Relaxed point defects in PtAlSi (P42/mmc)

Each is one defect in a periodic cell, named by the atoms that it adds and removes. Nearby atoms may have rearranged, and its site needn't be the most stable one. Unless it was free, the lattice is the bulk crystal's, which may come from another functional.

One interstitial H atom (Al16HPt16Si16), relaxed in r2SCAN with the lattice free:
49
Lattice="8.0606 0 5.9945 8.0606 0 -5.9946 0 8.1022 -5.9945" pbc="T T T"
Pt 6.05 8.09 -8.995
Pt 10.101 8.09 -8.995
Al 8.075 4.027 -7.562
Si 6.047 6.058 -7.519
Si 10.104 6.058 -7.519
Al 4.046 8.078 -7.483
Al 12.106 8.078 -7.483
Pt 8.076 1.974 -6.052
Pt 8.075 6.079 -6.052
Pt 4.045 6.044 -5.998
Pt 12.106 6.044 -5.998
Al 8.076 4.027 -4.767
Al 8.076 0.007 -4.488
Si 6.065 1.993 -4.52
Si 10.086 1.993 -4.519
Al 4.094 4.027 -4.488
Al 12.057 4.027 -4.488
Si 2.044 6.058 -4.477
Si 6.065 6.061 -4.52
Si 10.086 6.061 -4.52
Si 14.107 6.058 -4.477
Al 8.076 8.047 -4.488
Al 4.045 8.078 -4.513
Al 12.106 8.078 -4.513
Pt 2.074 4.027 -3.001
Pt 6.145 4.027 -3.001
H 8.072 4.031 -3.001
Pt 10.006 4.027 -3.001
Pt 14.077 4.027 -3.001
Pt 6.05 8.066 -3.001
Pt 10.102 8.065 -3.001
Al 8.076 0.007 -1.514
Si 2.044 1.995 -1.525
Si 6.065 1.993 -1.482
Si 10.086 1.993 -1.482
Si 14.107 1.995 -1.524
Al 4.094 4.027 -1.514
Al 12.057 4.027 -1.513
Si 6.065 6.061 -1.482
Si 10.086 6.061 -1.482
Al 8.076 8.047 -1.514
Al 8.076 4.027 -1.234
Pt 4.045 2.01 -0.004
Pt 12.106 2.01 -0.003
Pt 8.076 1.974 0.05
Pt 8.075 6.079 0.05
Si 6.047 1.995 1.517
Si 10.104 1.995 1.518
Al 8.075 4.027 1.561
